Relaxed crystal structures

Ni2CoSe4 (C2/m), relaxed in r2SCAN:
{"group": "I2/m", "cell": {"a": 6.162, "b": 3.631, "c": 10.453, "beta": 91.85}, "sites": [["Co", "2a", 0, 0, 0], ["Ni", "4i", 0.9799, 0, 0.2648], ["Se", "4i", 0.3431, 0, 0.3682], ["Se", "4i", 0.3315, 0, 0.8826]]}

Ni2CoS4 (Imma), relaxed in r2SCAN:
{"group": "Imma", "cell": {"a": 6.635, "b": 6.576, "c": 9.34}, "sites": [["Ni", "4e", 0, 0.25, 0.1241], ["Co", "4b", 0, 0, 0.5], ["Ni", "4d", 0.25, 0.25, 0.75], ["S", "8h", 0, 0.985, 0.2601], ["S", "8i", 0.2701, 0.25, 0.9927]]}

CoPd2S4 (Fd-3m), relaxed in r2SCAN:
{"group": "Fd-3m", "origin": 2, "cell": {"a": 9.839}, "sites": [["Co", "8a", 0.125, 0.125, 0.125], ["Pd", "16d", 0.5, 0.5, 0.5], ["S", "32e", 0.253, 0.253, 0.253]]}

CoPt2Se4 (C2/m), relaxed in r2SCAN:
{"group": "I2/m", "cell": {"a": 6.451, "b": 3.805, "c": 10.88, "beta": 90.78}, "sites": [["Co", "2a", 0, 0, 0], ["Pt", "4i", 0.9866, 0, 0.2595], ["Se", "4i", 0.3374, 0, 0.372], ["Se", "4i", 0.3303, 0, 0.8784]]}

CoPd2Te4 (C2/m), relaxed in r2SCAN:
{"group": "I2/m", "cell": {"a": 6.971, "b": 4.116, "c": 10.952, "beta": 90.7}, "sites": [["Co", "2a", 0, 0, 0], ["Pd", "4i", 0.9842, 0, 0.2584], ["Te", "4i", 0.341, 0, 0.3755], ["Te", "4i", 0.3338, 0, 0.8877]]}

CoPd2Se4 (C2/m), relaxed in r2SCAN:
{"group": "I2/m", "cell": {"a": 6.346, "b": 3.735, "c": 10.826, "beta": 91.17}, "sites": [["Co", "2a", 0, 0, 0], ["Pd", "4i", 0.9748, 0, 0.2652], ["Se", "4i", 0.3454, 0, 0.3738], ["Se", "4i", 0.3275, 0, 0.893]]}

CoPt2S4 (Fd-3m), relaxed in r2SCAN:
{"group": "Fd-3m", "origin": 2, "cell": {"a": 9.829}, "sites": [["Co", "8a", 0.125, 0.125, 0.125], ["Pt", "16d", 0.5, 0.5, 0.5], ["S", "32e", 0.2546, 0.2546, 0.2546]]}

CoPt2Se4 (Fd-3m), relaxed in r2SCAN:
{"group": "Fd-3m", "origin": 2, "cell": {"a": 10.371}, "sites": [["Co", "8a", 0.125, 0.125, 0.125], ["Pt", "16d", 0.5, 0.5, 0.5], ["Se", "32e", 0.2557, 0.2557, 0.2557]]}
